Relaxed structures from a DFT study of the intrinsic stacking fault on (111) in a random zinc-blende Cd0.917Zn0.083Te alloy

They can include metastable forms and reference structures, such as a clean host or a free molecule. Learned potentials proposed many of the starting structures, and made any amorphous part.

The alloy (Cd66Te72Zn6), relaxed in r2SCAN:
144
Lattice="13.8299 -7.9847 0 0 15.9694 0 0 -2.6616 22.601" pbc="T T T"
Cd 4.591 -2.657 0.408
Cd 0.011 5.317 0.441
Cd 13.818 5.313 0.448
Cd 2.294 9.358 0.43
Cd 9.214 -2.675 0.488
Cd 2.321 1.34 0.473
Cd 6.957 1.381 0.508
Cd 11.483 1.377 0.515
Cd 4.659 5.304 0.488
Zn 9.214 5.276 0.491
Cd 6.938 9.269 0.48
Cd 11.497 9.264 0.48
Te 9.223 5.176 3.178
Te 11.506 -6.673 3.312
Te 9.196 -2.655 3.322
Te 4.619 -2.644 3.251
Te 13.805 -2.641 3.277
Te 2.33 1.349 3.305
Te 7.037 1.407 3.348
Te 4.609 5.287 3.321
Te 2.281 9.337 3.27
Te 6.918 9.281 3.311
Te 0.032 13.317 3.287
Te 11.416 1.415 3.354
Cd 13.824 -5.315 4.226
Cd 11.5 -1.286 4.233
Zn 9.224 2.688 4.186
Cd 6.967 6.586 4.198
Cd 11.486 6.595 4.182
Cd 2.301 6.663 4.216
Cd 4.607 10.657 4.214
Cd 9.204 -5.323 4.273
Cd 2.334 -1.314 4.266
Cd 6.9 -1.283 4.258
Cd 4.655 2.625 4.309
Cd 13.802 2.674 4.257
Te 9.228 2.687 6.865
Te 6.933 6.603 7.036
Te 11.536 6.661 7.024
Te 4.612 10.643 7.046
Te 9.17 -5.292 7.108
Te 13.817 -5.317 7.057
Te 2.424 -1.262 7.106
Te 6.786 -1.259 7.103
Te 11.502 -1.307 7.065
Te 2.31 6.614 7.052
Te 0.048 10.675 7.091
Te 4.61 2.487 7.15
Cd 9.168 0.054 7.937
Cd 11.512 -3.979 8.009
Cd 0.032 -0.005 7.989
Zn 4.606 -0.038 8.031
Cd 2.327 3.942 8.018
Cd 6.921 3.923 7.973
Cd 11.51 3.985 7.954
Cd 0.011 7.985 7.995
Cd 4.627 7.964 7.961
Cd 9.22 7.982 7.998
Cd 2.358 12.03 8.049
Cd 6.859 -3.934 8.06
Te 4.608 -0.14 10.715
Te 11.504 -3.97 10.84
Te 0 0.008 10.825
Te 9.212 0.038 10.781
Te 6.922 3.948 10.811
Te 11.541 4.003 10.793
Te 0.026 8.004 10.827
Te 4.621 7.978 10.795
Te 9.193 8.005 10.832
Te 6.773 -3.904 10.902
Te 2.307 3.955 10.852
Te 2.442 12.064 10.888
Cd 9.171 -2.628 11.741
Cd 2.342 9.357 11.749
Cd 11.516 -6.645 11.777
Zn 4.603 -2.601 11.774
Cd 2.365 1.262 11.766
Cd 6.851 1.268 11.759
Cd 11.531 1.34 11.766
Cd 0.004 5.334 11.788
Cd 4.623 5.315 11.756
Cd 9.221 5.321 11.759
Cd 6.884 9.359 11.786
Cd 0.038 13.305 11.759
Te 4.597 -2.504 14.479
Te 11.546 -6.671 14.614
Te 9.223 -2.659 14.579
Te 2.443 1.253 14.618
Te 6.782 1.252 14.611
Te 11.508 1.311 14.604
Te 0.023 5.329 14.625
Te 4.615 5.347 14.596
Te 9.197 5.3 14.596
Te 2.307 9.347 14.583
Te 6.903 9.335 14.624
Te 0.006 13.292 14.598
Cd 11.529 -3.994 15.543
Cd 6.86 -3.927 15.483
Cd 0.059 -0.005 15.529
Zn 4.616 -0.023 15.505
Cd 9.166 0.003 15.533
Cd 6.886 3.944 15.534
Cd 2.336 3.95 15.526
Cd 11.518 3.983 15.543
Cd 2.363 12.017 15.532
Cd 0.015 8.009 15.591
Cd 4.587 8.007 15.584
Cd 9.217 7.97 15.564
Te 4.629 -0.032 18.197
Te 6.908 -3.991 18.328
Te 11.54 -3.985 18.379
Te 0.012 -0.025 18.365
Te 9.243 0.01 18.369
Te 2.293 3.987 18.364
Te 6.886 3.998 18.372
Te 11.526 3.997 18.377
Te 9.19 7.952 18.405
Te 0.107 8.075 18.439
Te 4.474 8.053 18.426
Te 2.331 11.848 18.386
Cd 11.52 -6.668 19.307
Cd 4.6 -2.663 19.287
Cd 9.211 -2.664 19.3
Cd 2.349 1.301 19.258
Cd 6.901 1.315 19.297
Cd 0.01 5.372 19.319
Cd 4.579 5.354 19.314
Zn 2.301 9.333 19.302
Cd 6.866 9.316 19.297
Cd 0.045 13.268 19.297
Cd 11.548 1.343 19.353
Cd 9.207 5.278 19.375
Te 2.285 9.338 21.975
Te 11.517 -6.69 22.14
Te 9.219 -2.673 22.134
Te 4.652 -2.62 22.123
Te 2.344 1.335 22.098
Te 7.029 1.39 22.149
Te 4.601 5.316 22.145
Te 6.916 9.281 22.131
Te 0.012 13.312 22.13
Te 13.791 -2.633 22.153
Te 11.412 1.398 22.191
Te 9.216 5.144 22.216

The alloy (Cd66Te72Zn6), relaxed in r2SCAN:
144
Lattice="13.8299 -7.9847 0 0 15.9694 0 2.305 1.3308 22.602" pbc="T T T"
Cd 13.835 -2.659 0.442
Cd 13.821 5.312 0.449
Cd 2.294 9.354 0.433
Cd 4.589 13.312 0.41
Cd 9.21 -2.679 0.487
Cd 2.321 1.34 0.475
Cd 6.953 1.38 0.505
Cd 11.486 1.382 0.515
Cd 4.658 5.312 0.483
Zn 9.221 5.276 0.488
Cd 6.94 9.265 0.478
Cd 11.5 9.266 0.478
Te 9.224 5.173 3.175
Te 9.194 -2.66 3.323
Te 13.802 -2.639 3.279
Te 2.326 1.345 3.306
Te 7.036 1.406 3.346
Te 4.607 5.286 3.317
Te 13.865 5.33 3.289
Te 2.277 9.335 3.271
Te 6.918 9.279 3.307
Te 11.51 9.294 3.31
Te 4.618 13.319 3.253
Te 11.415 1.412 3.353
Cd 13.824 -5.312 4.23
Cd 11.496 -1.288 4.237
Zn 9.225 2.684 4.182
Cd 6.965 6.586 4.193
Cd 11.486 6.592 4.176
Cd 2.3 6.662 4.217
Cd 4.606 10.649 4.217
Cd 6.897 -1.284 4.256
Cd 4.653 2.623 4.304
Cd 13.798 2.672 4.26
Cd 9.208 10.64 4.269
Cd 2.337 14.653 4.272
Te 9.232 2.684 6.861
Te 6.929 6.613 7.03
Te 11.535 6.661 7.018
Te 13.823 -5.309 7.062
Te 6.786 -1.255 7.099
Te 11.503 -1.303 7.07
Te 4.609 2.488 7.146
Te 13.868 2.691 7.093
Te 2.312 6.622 7.053
Te 4.612 10.637 7.05
Te 9.181 10.668 7.103
Te 2.432 14.71 7.113
Cd 9.165 0.052 7.946
Cd 6.922 3.93 7.941
Cd 11.512 -3.975 8.011
Zn 4.614 -0.032 8.047
Cd 13.843 0.003 8.005
Cd 2.335 3.953 8.018
Cd 11.503 3.992 7.964
Cd 4.625 7.962 7.986
Cd 9.221 7.974 8.005
Cd 13.862 7.98 7.974
Cd 2.352 12.026 8.036
Cd 6.87 12.033 8.033
Te 4.621 -0.134 10.734
Te 11.495 -3.969 10.842
Te 9.203 0.029 10.791
Te 13.86 0.018 10.837
Te 6.927 3.954 10.776
Te 11.526 4.011 10.804
Te 4.616 7.963 10.824
Te 9.191 7.985 10.84
Te 13.821 7.985 10.808
Te 2.322 3.97 10.852
Te 2.429 12.052 10.874
Te 6.788 12.058 10.871
Cd 2.35 1.269 11.732
Cd 11.525 1.341 11.749
Zn 4.608 13.341 11.721
Cd 13.833 -2.66 11.783
Cd 9.164 -2.634 11.767
Cd 6.864 1.302 11.774
Cd 4.65 5.294 11.791
Cd 9.198 5.306 11.8
Cd 13.864 5.318 11.759
Cd 11.512 9.321 11.763
Cd 2.342 9.358 11.78
Cd 6.887 9.362 11.772
Te 4.607 13.356 14.407
Te 13.852 -2.679 14.62
Te 9.207 -2.639 14.61
Te 2.321 1.309 14.576
Te 11.526 1.327 14.584
Te 6.894 1.468 14.627
Te 9.094 5.248 14.646
Te 4.748 5.254 14.639
Te 13.814 5.3 14.6
Te 2.331 9.326 14.619
Te 6.915 9.346 14.609
Te 11.503 9.295 14.599
Cd 4.637 -0.006 15.546
Cd 9.185 0.044 15.527
Cd 13.838 0.002 15.543
Cd 2.366 3.979 15.525
Zn 6.918 3.984 15.547
Cd 11.48 3.989 15.545
Cd 9.194 7.946 15.546
Cd 4.635 7.951 15.539
Cd 13.829 7.975 15.528
Cd 2.354 12.022 15.539
Cd 6.856 12.03 15.53
Cd 11.517 -4.004 15.562
Te 6.934 3.973 18.231
Te 11.493 -4.022 18.403
Te 4.626 -0.144 18.393
Te 9.224 -0.002 18.363
Te 13.85 0.009 18.378
Te 2.316 3.963 18.364
Te 11.553 4.002 18.38
Te 4.596 7.982 18.374
Te 9.19 7.999 18.381
Te 13.831 7.991 18.365
Te 2.423 12.075 18.398
Te 6.767 12.058 18.384
Cd 9.16 -2.674 19.297
Cd 13.826 -2.674 19.305
Cd 2.344 1.287 19.299
Cd 6.898 1.325 19.28
Cd 11.529 1.331 19.315
Cd 4.642 5.297 19.272
Cd 9.215 5.317 19.309
Cd 13.868 5.337 19.339
Cd 2.316 9.38 19.309
Cd 6.88 9.366 19.301
Zn 4.604 13.316 19.308
Cd 11.518 9.275 19.373
Te 4.59 13.325 21.977
Te 9.217 -2.7 22.131
Te 13.822 -2.696 22.139
Te 2.319 1.334 22.131
Te 11.526 1.32 22.146
Te 6.952 1.371 22.121
Te 4.644 5.332 22.109
Te 6.906 9.314 22.135
Te 2.265 9.351 22.144
Te 9.337 5.385 22.157
Te 13.723 5.392 22.181
Te 11.526 9.138 22.214

The alloy (Cd66Te72Zn6), relaxed in r2SCAN:
144
Lattice="13.8299 -7.9847 0 0 15.9694 0 -2.305 1.3308 22.6033" pbc="T T T"
Cd 0.001 5.315 0.436
Cd 2.294 9.353 0.43
Cd -0.006 13.293 0.445
Cd 4.59 13.312 0.411
Cd 9.213 -2.674 0.493
Cd 2.327 1.337 0.47
Cd 6.956 1.38 0.507
Cd 11.48 1.38 0.517
Cd 4.658 5.31 0.484
Zn 9.217 5.282 0.488
Cd 6.939 9.262 0.483
Cd 11.493 9.267 0.475
Te 9.225 5.177 3.176
Te 9.196 -2.656 3.328
Te 4.622 -2.649 3.255
Te 2.333 1.345 3.303
Te 7.04 1.404 3.346
Te -0.025 5.342 3.272
Te 4.61 5.285 3.319
Te 2.282 9.336 3.268
Te 6.923 9.278 3.312
Te 11.506 9.293 3.306
Te 0.038 13.311 3.286
Te 11.414 1.412 3.356
Cd 11.504 -1.289 4.235
Cd -0.006 2.667 4.216
Zn 9.223 2.689 4.186
Cd 6.967 6.584 4.198
Cd 11.491 6.592 4.175
Cd 2.301 6.663 4.209
Cd 4.61 10.65 4.218
Cd 2.338 -1.317 4.267
Cd 6.897 -1.283 4.266
Cd 4.659 2.621 4.306
Cd 9.21 10.645 4.274
Cd -0.028 10.653 4.258
Te 9.219 2.69 6.865
Te -0.018 2.67 7.047
Te 2.307 6.625 7.045
Te 6.93 6.613 7.035
Te 11.538 6.661 7.017
Te 9.18 -5.29 7.108
Te 2.426 -1.263 7.108
Te 6.779 -1.251 7.111
Te 11.508 -1.307 7.066
Te 4.614 2.485 7.149
Te 4.613 10.637 7.05
Te 0.041 10.666 7.092
Cd 9.172 0.052 7.93
Cd 11.505 3.985 7.946
Cd 11.517 -3.974 8.024
Cd 6.866 -3.934 8.044
Cd 0.033 -0.001 7.977
Cd 2.327 3.948 7.978
Cd 6.915 3.937 7.974
Cd 0.011 7.982 8.021
Cd 4.622 7.96 7.981
Cd 9.224 7.981 7.996
Cd 2.352 12.024 8.034
Zn 4.598 -0.035 8.056
Te 4.592 -0.138 10.746
Te 0.004 0.012 10.812
Te 9.226 0.025 10.773
Te 2.31 3.961 10.808
Te 6.917 3.969 10.812
Te 11.535 4 10.785
Te 4.614 7.961 10.818
Te 9.203 8 10.829
Te 11.514 -3.965 10.856
Te 6.785 -3.908 10.884
Te 0.027 7.99 10.855
Te 2.431 12.049 10.872
Zn 4.599 -2.633 11.746
Cd 6.87 1.279 11.715
Cd 0.033 13.307 11.732
Cd 11.524 -6.647 11.775
Cd 9.173 -2.633 11.758
Cd 2.343 1.297 11.776
Cd 11.53 1.345 11.771
Cd 0.03 5.312 11.815
Cd 4.602 5.294 11.788
Cd 9.226 5.321 11.773
Cd 2.341 9.354 11.775
Cd 6.889 9.357 11.762
Te 4.595 -2.627 14.436
Te 9.235 -2.671 14.599
Te 6.91 1.321 14.556
Te 11.542 1.338 14.611
Te 2.299 1.467 14.629
Te 4.487 5.252 14.637
Te 9.204 5.304 14.611
Te 2.31 9.344 14.611
Te 6.891 9.301 14.598
Te 11.535 9.306 14.611
Te -0.008 13.336 14.57
Te 0.135 5.253 14.659
Cd 11.571 -3.99 15.541
Cd 4.582 0.015 15.497
Cd 9.22 0.002 15.534
Zn 2.319 3.984 15.547
Cd 6.866 3.981 15.531
Cd 4.587 7.946 15.545
Cd 0.022 7.956 15.54
Cd 9.213 7.981 15.542
Cd 2.31 12.029 15.531
Cd 6.876 11.992 15.508
Cd 0.034 0.017 15.571
Cd 11.54 4.01 15.594
Te 2.325 3.972 18.232
Te 4.616 -0.02 18.337
Te 11.53 -4.014 18.376
Te 9.237 0.011 18.37
Te 6.941 3.995 18.37
Te 11.634 4.084 18.44
Te -0.014 7.989 18.376
Te 4.58 7.994 18.38
Te 9.217 7.991 18.377
Te 6.872 11.954 18.36
Te 2.179 12.059 18.386
Te 0.017 15.838 18.416
Cd 9.196 -2.673 19.293
Cd 2.306 1.322 19.277
Cd 6.911 1.324 19.305
Cd 11.53 1.383 19.325
Cd 0.034 5.303 19.27
Cd 4.609 5.312 19.308
Cd 11.558 9.279 19.31
Cd 2.276 9.367 19.302
Zn 0.005 13.317 19.301
Cd 4.562 13.294 19.316
Cd 9.243 5.336 19.353
Cd 6.901 9.288 19.36
Te -0.014 13.323 21.974
Te 11.536 -6.65 22.141
Te 9.203 -2.697 22.13
Te 6.914 1.319 22.138
Te 2.35 1.369 22.119
Te 0.035 5.33 22.108
Te 2.296 9.313 22.137
Te 4.612 13.269 22.143
Te 11.481 1.361 22.157
Te 4.727 5.385 22.158
Te 9.109 5.392 22.191
Te 6.911 9.141 22.205

The alloy (Cd66Te72Zn6), relaxed in r2SCAN:
144
Lattice="13.8299 -7.9847 0 0 15.9694 0 2.305 1.3308 22.6025" pbc="T T T"
Cd 13.826 5.321 0.439
Cd 2.293 9.348 0.437
Cd 4.585 13.303 0.422
Cd 9.205 -2.67 0.489
Cd 13.828 -2.662 0.45
Cd 2.32 1.33 0.482
Cd 6.946 1.376 0.501
Cd 11.49 1.388 0.505
Cd 4.648 5.301 0.48
Zn 9.23 5.285 0.507
Cd 6.933 9.262 0.469
Cd 11.509 9.265 0.464
Te 9.232 5.179 3.19
Te 9.195 -2.654 3.322
Te 13.802 -2.637 3.286
Te 2.328 1.344 3.31
Te 7.036 1.405 3.344
Te 11.415 1.415 3.345
Te 4.606 5.285 3.317
Te 13.867 5.334 3.279
Te 2.282 9.334 3.273
Te 6.92 9.276 3.3
Te 11.515 9.293 3.297
Te 4.621 13.316 3.263
Cd 13.823 -5.313 4.227
Cd 11.496 -1.282 4.238
Zn 9.224 2.685 4.184
Cd 13.799 2.675 4.246
Cd 6.963 6.585 4.195
Cd 11.496 6.598 4.185
Cd 2.302 6.662 4.222
Cd 4.611 10.644 4.221
Cd 6.899 -1.282 4.262
Cd 4.656 2.623 4.306
Cd 9.211 10.641 4.252
Cd 2.336 14.651 4.273
Te 9.227 2.684 6.864
Te 6.928 6.607 7.034
Te 11.543 6.665 7.026
Te 13.813 -5.313 7.059
Te 6.782 -1.257 7.106
Te 11.497 -1.298 7.07
Te 4.609 2.485 7.147
Te 13.871 2.687 7.079
Te 2.309 6.619 7.058
Te 4.612 10.627 7.054
Te 9.178 10.673 7.086
Te 2.426 14.704 7.113
Cd 11.508 3.987 7.948
Cd 11.505 -3.972 8.006
Zn 4.605 -0.036 8.044
Cd 13.839 0.004 8.004
Cd 9.16 0.054 7.951
Cd 2.327 3.945 8.007
Cd 6.918 3.927 7.961
Cd 4.625 7.953 7.996
Cd 9.22 7.983 7.989
Cd 13.868 7.984 7.994
Cd 2.352 12.019 8.033
Cd 6.869 12.027 8.034
Te 4.607 -0.141 10.729
Te 11.49 -3.959 10.837
Te 9.199 0.037 10.797
Te 13.856 0.024 10.837
Te 2.31 3.961 10.839
Te 6.926 3.954 10.798
Te 11.548 4.007 10.787
Te 4.621 7.953 10.835
Te 9.2 8.009 10.822
Te 13.845 8 10.83
Te 2.431 12.041 10.87
Te 6.79 12.05 10.872
Cd 9.224 5.324 11.741
Cd 13.875 5.324 11.75
Zn 4.608 13.333 11.709
Cd 13.833 -2.657 11.768
Cd 9.16 -2.628 11.764
Cd 2.37 1.282 11.779
Cd 6.846 1.287 11.769
Cd 11.522 1.344 11.754
Cd 4.627 5.282 11.792
Cd 2.345 9.349 11.778
Cd 11.523 9.331 11.754
Cd 6.89 9.358 11.781
Te 4.607 13.325 14.386
Te 13.829 -2.661 14.599
Te 9.176 -2.635 14.602
Te 11.495 1.348 14.587
Te 2.439 1.381 14.629
Te 6.779 1.385 14.617
Te 4.616 5.175 14.635
Te 9.22 5.326 14.571
Te 13.866 5.343 14.586
Te 2.32 9.301 14.611
Te 6.901 9.303 14.614
Te 11.551 9.334 14.585
Cd 13.885 -5.335 15.539
Cd 6.837 -1.312 15.532
Cd 11.511 -1.323 15.53
Zn 4.611 2.654 15.521
Cd 9.158 2.661 15.525
Cd 13.827 2.669 15.53
Cd 2.337 6.616 15.542
Cd 6.894 6.616 15.543
Cd 11.535 6.659 15.508
Cd 4.608 10.715 15.516
Cd 9.225 10.65 15.538
Cd 2.371 14.648 15.53
Te 4.612 2.664 18.2
Te 11.553 6.636 18.341
Te 13.841 -5.355 18.38
Te 6.775 -1.401 18.384
Te 11.495 -1.342 18.366
Te 9.189 2.659 18.367
Te 13.818 2.674 18.368
Te 2.31 6.686 18.379
Te 6.925 6.674 18.38
Te 9.246 10.63 18.378
Te 4.611 10.808 18.373
Te 2.428 14.555 18.384
Cd 9.161 -2.663 19.296
Cd 13.827 -2.668 19.303
Cd 2.359 1.295 19.256
Cd 6.867 1.304 19.275
Cd 11.509 1.328 19.307
Cd 4.614 5.298 19.272
Cd 9.243 5.331 19.339
Cd 13.867 5.339 19.334
Cd 2.332 9.376 19.302
Cd 6.885 9.363 19.294
Zn 4.603 13.311 19.302
Cd 11.537 9.27 19.368
Te 4.59 13.318 21.978
Te 9.215 -2.698 22.134
Te 13.814 -2.692 22.141
Te 2.327 1.337 22.099
Te 11.525 1.326 22.142
Te 6.946 1.357 22.121
Te 4.63 5.32 22.114
Te 2.267 9.345 22.144
Te 6.899 9.304 22.132
Te 9.349 5.392 22.184
Te 13.724 5.402 22.18
Te 11.527 9.139 22.214

The alloy (Cd66Te72Zn6), relaxed in r2SCAN:
144
Lattice="13.8299 -7.9847 0 0 15.9694 0 -2.305 1.3308 22.6024" pbc="T T T"
Cd 2.3 9.351 0.43
Cd -0.001 13.297 0.446
Cd 4.592 13.305 0.424
Cd 9.206 -2.657 0.481
Cd 2.333 1.33 0.466
Cd 6.959 1.377 0.512
Cd 11.473 1.381 0.499
Cd -0.015 5.328 0.464
Cd 4.665 5.302 0.48
Zn 9.222 5.282 0.495
Cd 6.937 9.26 0.478
Cd 11.491 9.273 0.47
Te 9.226 5.179 3.181
Te 4.619 -2.652 3.265
Te 9.193 -2.648 3.316
Te 2.332 1.342 3.302
Te 7.038 1.406 3.348
Te 11.409 1.412 3.341
Te -0.034 5.348 3.296
Te 4.613 5.285 3.317
Te 2.283 9.332 3.268
Te 6.919 9.278 3.307
Te 11.507 9.297 3.302
Te 0.036 13.315 3.285
Cd 11.491 -1.281 4.246
Cd -0.004 2.665 4.221
Zn 9.225 2.688 4.183
Cd 6.965 6.586 4.201
Cd 11.492 6.597 4.176
Cd 2.305 6.66 4.215
Cd 4.608 10.645 4.223
Cd -0.033 10.652 4.242
Cd 2.335 -1.317 4.275
Cd 6.898 -1.282 4.265
Cd 4.654 2.623 4.307
Cd 9.207 10.65 4.257
Te 9.228 2.684 6.862
Te 6.931 6.611 7.038
Te 11.547 6.663 7.019
Te 9.177 -5.291 7.091
Te 2.427 -1.265 7.115
Te 6.786 -1.254 7.108
Te 11.497 -1.302 7.077
Te 4.613 2.485 7.149
Te -0.013 2.669 7.054
Te 2.312 6.618 7.052
Te 4.615 10.628 7.055
Te 0.044 10.669 7.075
Cd 11.511 3.985 7.94
Cd 11.51 -3.979 8.01
Cd 6.867 -3.937 8.04
Cd 0.038 0.001 7.994
Zn 4.606 -0.038 8.047
Cd 9.163 0.057 7.958
Cd 2.329 3.944 8.003
Cd 6.922 3.93 7.961
Cd 0.012 7.987 7.999
Cd 4.623 7.954 7.996
Cd 9.229 7.984 7.983
Cd 2.354 12.018 8.035
Te 4.606 -0.144 10.732
Te 11.493 -3.974 10.842
Te 0.01 0.018 10.831
Te 9.198 0.038 10.804
Te 2.305 3.959 10.834
Te 6.929 3.963 10.798
Te 11.54 4 10.778
Te 0.019 8.007 10.831
Te 4.61 7.955 10.835
Te 9.204 8.007 10.816
Te 6.783 -3.911 10.879
Te 2.428 12.04 10.873
Zn 4.598 -2.635 11.731
Cd 9.231 5.328 11.747
Cd 0.034 13.306 11.729
Cd 11.519 -6.649 11.783
Cd 9.167 -2.632 11.756
Cd 2.37 1.281 11.775
Cd 6.842 1.296 11.762
Cd 11.524 1.344 11.766
Cd 0 5.329 11.763
Cd 4.621 5.281 11.783
Cd 2.331 9.349 11.784
Cd 6.891 9.357 11.753
Te 4.593 -2.645 14.414
Te 11.55 -6.656 14.617
Te 9.194 -2.643 14.593
Te 2.444 1.379 14.624
Te 6.778 1.401 14.608
Te 11.505 1.353 14.6
Te 4.613 5.172 14.626
Te 0 5.33 14.593
Te 9.241 5.334 14.578
Te 2.298 9.298 14.617
Te 6.914 9.297 14.583
Te 0.018 13.321 14.563
Cd 9.218 -5.323 15.545
Cd 2.33 -1.322 15.529
Cd 6.856 -1.303 15.486
Cd 11.516 -1.32 15.54
Cd 0.063 2.655 15.517
Zn 4.608 2.657 15.53
Cd 9.161 2.666 15.517
Cd 2.341 6.612 15.546
Cd 6.895 6.614 15.507
Cd 4.614 10.684 15.484
Cd 11.552 6.642 15.579
Cd -0.005 10.673 15.569
Te 4.588 2.66 18.214
Te 6.87 -1.344 18.328
Te 6.944 6.641 18.341
Te 4.635 10.647 18.335
Te 11.524 -1.299 18.378
Te 0.011 2.663 18.355
Te 9.204 2.673 18.357
Te 11.64 6.571 18.423
Te 2.323 6.672 18.382
Te 9.226 10.62 18.386
Te -0.002 10.79 18.414
Te 2.187 14.566 18.382
Cd 9.202 -2.657 19.293
Cd 2.32 1.301 19.272
Cd 6.877 1.335 19.256
Cd 11.533 1.382 19.319
Cd 0.005 5.33 19.308
Cd 4.64 5.301 19.303
Cd 9.245 5.33 19.344
Cd 11.553 9.275 19.303
Cd 2.299 9.363 19.292
Zn 0.005 13.312 19.296
Cd 4.56 13.302 19.309
Cd 6.911 9.283 19.353
Te -0.012 13.324 21.977
Te 11.536 -6.646 22.138
Te 9.199 -2.687 22.133
Te 6.906 1.328 22.1
Te 2.359 1.358 22.12
Te 0.018 5.338 22.144
Te 2.299 9.305 22.132
Te 4.611 13.268 22.141
Te 11.482 1.365 22.156
Te 4.74 5.379 22.157
Te 9.113 5.399 22.187
Te 6.912 9.138 22.202

The alloy (Cd66Te72Zn6), relaxed in r2SCAN:
144
Lattice="13.8299 -7.9847 0 0 15.9694 0 0 -2.6616 22.6028" pbc="T T T"
Cd 4.589 -2.676 0.436
Cd 2.304 9.342 0.42
Cd -0.001 13.3 0.442
Cd 9.204 -2.669 0.483
Cd 2.322 1.344 0.472
Cd 6.957 1.39 0.504
Cd 11.483 1.386 0.509
Cd 0.004 5.321 0.451
Cd 4.659 5.297 0.495
Zn 9.22 5.282 0.497
Cd 6.928 9.256 0.46
Cd 11.499 9.27 0.475
Te 9.227 5.176 3.182
Te 11.509 -6.675 3.306
Te 4.619 -2.656 3.274
Te 9.192 -2.655 3.317
Te 13.801 -2.642 3.287
Te 2.327 1.348 3.305
Te 7.039 1.408 3.345
Te 11.414 1.413 3.348
Te 4.611 5.282 3.325
Te 2.285 9.33 3.26
Te 6.916 9.275 3.294
Te 0.037 13.315 3.282
Cd 13.822 -5.318 4.232
Cd 11.494 -1.286 4.234
Zn 9.225 2.687 4.187
Cd 13.804 2.669 4.241
Cd 6.967 6.587 4.197
Cd 11.493 6.594 4.18
Cd 2.301 6.661 4.215
Cd 4.609 10.639 4.225
Cd 9.203 -5.327 4.254
Cd 2.333 -1.313 4.271
Cd 6.899 -1.28 4.261
Cd 4.655 2.618 4.31
Te 9.227 2.689 6.866
Te 6.934 6.613 7.034
Te 11.544 6.668 7.023
Te 9.177 -5.291 7.088
Te 13.816 -5.315 7.064
Te 2.425 -1.26 7.113
Te 6.785 -1.254 7.106
Te 11.495 -1.302 7.067
Te 2.312 6.622 7.05
Te 4.611 10.629 7.057
Te 0.045 10.673 7.074
Te 4.611 2.485 7.152
Cd 11.512 3.99 7.943
Cd 11.509 -3.974 8.01
Cd 6.867 -3.938 8.036
Cd 0.037 -0.002 8.004
Zn 4.605 -0.039 8.048
Cd 9.163 0.058 7.95
Cd 2.33 3.95 8.003
Cd 6.918 3.933 7.962
Cd 0.007 7.988 7.99
Cd 4.628 7.953 7.992
Cd 9.225 7.988 7.991
Cd 2.352 12.025 8.035
Te 4.605 -0.151 10.733
Te 11.498 -3.969 10.842
Te 0.013 0.005 10.842
Te 9.2 0.039 10.796
Te 2.309 3.965 10.835
Te 6.92 3.963 10.799
Te 11.543 4.005 10.782
Te 4.622 7.948 10.83
Te 0.019 8.002 10.821
Te 9.201 8.012 10.824
Te 6.789 -3.92 10.875
Te 2.427 12.047 10.874
Zn 4.608 -2.645 11.729
Cd 9.167 -2.63 11.75
Cd 9.223 5.327 11.737
Cd 2.338 9.346 11.744
Cd 11.525 -6.645 11.774
Cd 2.371 1.287 11.767
Cd 6.842 1.292 11.754
Cd 11.527 1.344 11.753
Cd 0.006 5.33 11.772
Cd 4.619 5.284 11.806
Cd 6.887 9.356 11.78
Cd 0.034 13.297 11.767
Te 4.611 -2.66 14.411
Te 11.553 -6.644 14.607
Te 9.192 -2.631 14.585
Te 2.442 1.399 14.615
Te 6.774 1.4 14.6
Te 11.51 1.355 14.586
Te 0.008 5.339 14.604
Te 9.222 5.333 14.567
Te 2.307 9.294 14.573
Te 6.897 9.301 14.613
Te 0.017 13.307 14.604
Te 4.604 5.186 14.651
Cd 9.219 -5.311 15.526
Cd 2.355 -1.308 15.48
Cd 6.858 -1.297 15.499
Cd 11.515 -1.313 15.532
Cd 0.06 2.663 15.531
Zn 4.612 2.661 15.533
Cd 9.162 2.661 15.493
Cd 6.895 6.614 15.544
Cd 4.585 10.68 15.52
Cd 2.335 6.641 15.573
Cd 11.526 6.651 15.552
Cd 0.015 10.632 15.572
Te 4.622 2.678 18.215
Te 2.319 -1.331 18.323
Te 6.878 -1.335 18.343
Te 9.24 2.643 18.33
Te 9.193 -5.331 18.363
Te 11.516 -1.319 18.369
Te 0.008 2.691 18.371
Te 6.938 6.637 18.381
Te 11.529 6.622 18.39
Te 2.311 6.797 18.415
Te 0.11 10.561 18.418
Te 4.482 10.593 18.378
Cd 11.523 -6.658 19.304
Cd 4.59 -2.695 19.324
Cd 9.2 -2.655 19.295
Cd 2.339 1.344 19.26
Cd 6.91 1.348 19.293
Cd 11.544 1.341 19.346
Cd 4.591 5.327 19.27
Cd 0.018 5.371 19.317
Zn 2.311 9.325 19.295
Cd 6.857 9.318 19.292
Cd 0.035 13.268 19.289
Cd 9.226 5.273 19.367
Te 2.292 9.327 21.975
Te 11.512 -6.683 22.142
Te 9.218 -2.666 22.133
Te 2.338 1.345 22.104
Te 7.037 1.402 22.149
Te 4.6 5.294 22.112
Te 6.911 9.275 22.131
Te 0.015 13.316 22.128
Te 4.653 -2.639 22.159
Te 13.788 -2.632 22.155
Te 11.416 1.408 22.188
Te 9.221 5.145 22.213
